Relaxed structures: Ba4N2FBr

In Ba4N2FBr, a fraction x of the Ba atoms was replaced by Sr. Every composition used one cell of 16 atoms with 8 of these sites, and the atoms and the lattice relaxed.

Ba4N2FBr (C2/m), relaxed in HSE06 (VASP):
{"group": "C2/m", "cell": {"a": 7.026, "b": 4.055, "c": 14.772, "beta": 99.13}, "sites": [["Ba", "4i", 0.1093, 0.5, 0.8269], ["Ba", "4i", 0.1251, 0, 0.375], ["Br", "2a", 0, 0, 0], ["F", "2d", 0, 0.5, 0.5], ["N", "4i", 0.2424, 0, 0.726]]}

Ba4N2FBr (started in C2/m), relaxed in PBEsol (VASP):
{"group": "R-3m", "cell": {"a": 4.009, "c": 43.255}, "sites": [["Ba", "6c", 0, 0, 0.1257], ["Ba", "6c", 0, 0, 0.3908], ["Br", "3a", 0, 0, 0], ["F", "3b", 0, 0, 0.5], ["N", "6c", 0, 0, 0.2418]]}

Ba4N2FBr (started in C2/m), relaxed in r2SCAN (VASP):
{"group": "R-3m", "cell": {"a": 4.065, "c": 43.555}, "sites": [["Ba", "6c", 0, 0, 0.126], ["Ba", "6c", 0, 0, 0.3912], ["Br", "3a", 0, 0, 0], ["F", "3b", 0, 0, 0.5], ["N", "6c", 0, 0, 0.2414]]}

Ba3SrN2FBr (Pm), relaxed in PBEsol (VASP):
{"group": "Pm", "cell": {"a": 6.87, "b": 3.95, "c": 14.366, "beta": 99.03}, "sites": [["Ba", "1a", 0.1159, 0, 0.3732], ["Ba", "1a", 0.6075, 0, 0.8261], ["Ba", "1b", 0.1078, 0.5, 0.8229], ["Ba", "1b", 0.3726, 0.5, 0.6164], ["Ba", "1b", 0.623, 0.5, 0.3763], ["Ba", "1b", 0.886, 0.5, 0.166], ["Br", "1a", 0.0124, 0, 0.0012], ["Br", "1b", 0.4873, 0.5, 0.0099], ["F", "1a", 0.5465, 0, 0.5072], ["F", "1b", 0.9783, 0.5, 0.5117], ["N", "1a", 0.2437, 0, 0.7204], ["N", "1a", 0.7583, 0, 0.2719], ["N", "1b", 0.2571, 0.5, 0.2725], ["N", "1b", 0.7416, 0.5, 0.7245], ["Sr", "1a", 0.39, 0, 0.1755], ["Sr", "1a", 0.872, 0, 0.6244]]}

Ba3SrN2FBr (Pm), relaxed in r2SCAN (VASP):
{"group": "Pm", "cell": {"a": 6.958, "b": 4.003, "c": 14.468, "beta": 99.11}, "sites": [["Ba", "1a", 0.1167, 0, 0.3741], ["Ba", "1a", 0.6074, 0, 0.825], ["Ba", "1b", 0.1078, 0.5, 0.822], ["Ba", "1b", 0.3729, 0.5, 0.616], ["Ba", "1b", 0.6242, 0.5, 0.377], ["Ba", "1b", 0.887, 0.5, 0.1673], ["Br", "1a", 0.0112, 0, 0.0012], ["Br", "1b", 0.4877, 0.5, 0.0101], ["F", "1a", 0.5448, 0, 0.507], ["F", "1b", 0.9783, 0.5, 0.5109], ["N", "1a", 0.2411, 0, 0.7189], ["N", "1a", 0.7571, 0, 0.2723], ["N", "1b", 0.2581, 0.5, 0.2735], ["N", "1b", 0.7419, 0.5, 0.7237], ["Sr", "1a", 0.3913, 0, 0.1769], ["Sr", "1a", 0.8723, 0, 0.6242]]}

Ba2Sr2N2FBr (P2/m), unstable to distortion according to a learned potential, relaxed in PBEsol (VASP):
{"group": "P2/m", "cell": {"a": 6.798, "b": 3.92, "c": 14.189, "beta": 99.29}, "sites": [["Ba", "2m", 0.1295, 0, 0.3811], ["Ba", "2m", 0.3895, 0, 0.1702], ["Br", "1a", 0, 0, 0], ["Br", "1e", 0.5, 0.5, 0], ["F", "1f", 0, 0.5, 0.5], ["F", "1g", 0.5, 0, 0.5], ["N", "2m", 0.2405, 0, 0.7251], ["N", "2n", 0.2573, 0.5, 0.2744], ["Sr", "2n", 0.1054, 0.5, 0.8224], ["Sr", "2n", 0.3754, 0.5, 0.6298]]}

Ba2Sr2N2FBr (P2/m), unstable to distortion according to a learned potential, relaxed in r2SCAN (VASP):
{"group": "P2/m", "cell": {"a": 6.883, "b": 3.969, "c": 14.27, "beta": 99.34}, "sites": [["Ba", "2m", 0.1293, 0, 0.3818], ["Ba", "2m", 0.3895, 0, 0.1712], ["Br", "1a", 0, 0, 0], ["Br", "1e", 0.5, 0.5, 0], ["F", "1f", 0, 0.5, 0.5], ["F", "1g", 0.5, 0, 0.5], ["N", "2m", 0.2405, 0, 0.7243], ["N", "2n", 0.2577, 0.5, 0.2754], ["Sr", "2n", 0.1052, 0.5, 0.8211], ["Sr", "2n", 0.3758, 0.5, 0.6291]]}

BaSr3N2FBr (P2/m), relaxed in PBEsol (VASP):
{"group": "P2/m", "cell": {"a": 6.713, "b": 3.872, "c": 13.848, "beta": 99.36}, "sites": [["Ba", "2n", 0.3719, 0.5, 0.6241], ["Br", "1a", 0, 0, 0], ["Br", "1e", 0.5, 0.5, 0], ["F", "1f", 0, 0.5, 0.5], ["F", "1g", 0.5, 0, 0.5], ["N", "2m", 0.2404, 0, 0.7346], ["N", "2n", 0.2522, 0.5, 0.2684], ["Sr", "2m", 0.1211, 0, 0.3664], ["Sr", "2m", 0.3902, 0, 0.1703], ["Sr", "2n", 0.11, 0.5, 0.8316]]}

BaSr3N2FBr (P2/m), relaxed in r2SCAN (VASP):
{"group": "P2/m", "cell": {"a": 6.79, "b": 3.916, "c": 13.922, "beta": 99.4}, "sites": [["Ba", "2n", 0.3721, 0.5, 0.6236], ["Br", "1a", 0, 0, 0], ["Br", "1e", 0.5, 0.5, 0], ["F", "1f", 0, 0.5, 0.5], ["F", "1g", 0.5, 0, 0.5], ["N", "2m", 0.2401, 0, 0.7343], ["N", "2n", 0.2518, 0.5, 0.269], ["Sr", "2m", 0.1207, 0, 0.3668], ["Sr", "2m", 0.3903, 0, 0.1712], ["Sr", "2n", 0.1099, 0.5, 0.8309]]}

Sr4N2FBr (C2/m), relaxed in HSE06 (VASP):
{"group": "C2/m", "cell": {"a": 6.675, "b": 3.852, "c": 13.707, "beta": 99.34}, "sites": [["Br", "2a", 0, 0, 0], ["F", "2d", 0, 0.5, 0.5], ["N", "4i", 0.242, 0, 0.7253], ["Sr", "4i", 0.1084, 0.5, 0.8247], ["Sr", "4i", 0.1246, 0, 0.3741]]}

Sr4N2FBr (C2/m), relaxed in PBEsol (VASP):
{"group": "C2/m", "cell": {"a": 6.614, "b": 3.819, "c": 13.562, "beta": 99.36}, "sites": [["Br", "2a", 0, 0, 0], ["F", "2d", 0, 0.5, 0.5], ["N", "4i", 0.2417, 0, 0.725], ["Sr", "4i", 0.1086, 0.5, 0.8256], ["Sr", "4i", 0.1253, 0, 0.3758]]}

Sr4N2FBr (started in C2/m), relaxed in r2SCAN (VASP):
{"group": "R-3m", "cell": {"a": 3.86, "c": 40.293}, "sites": [["Br", "3a", 0, 0, 0], ["F", "3b", 0, 0, 0.5], ["N", "6c", 0, 0, 0.2413], ["Sr", "6c", 0, 0, 0.1255], ["Sr", "6c", 0, 0, 0.3918]]}
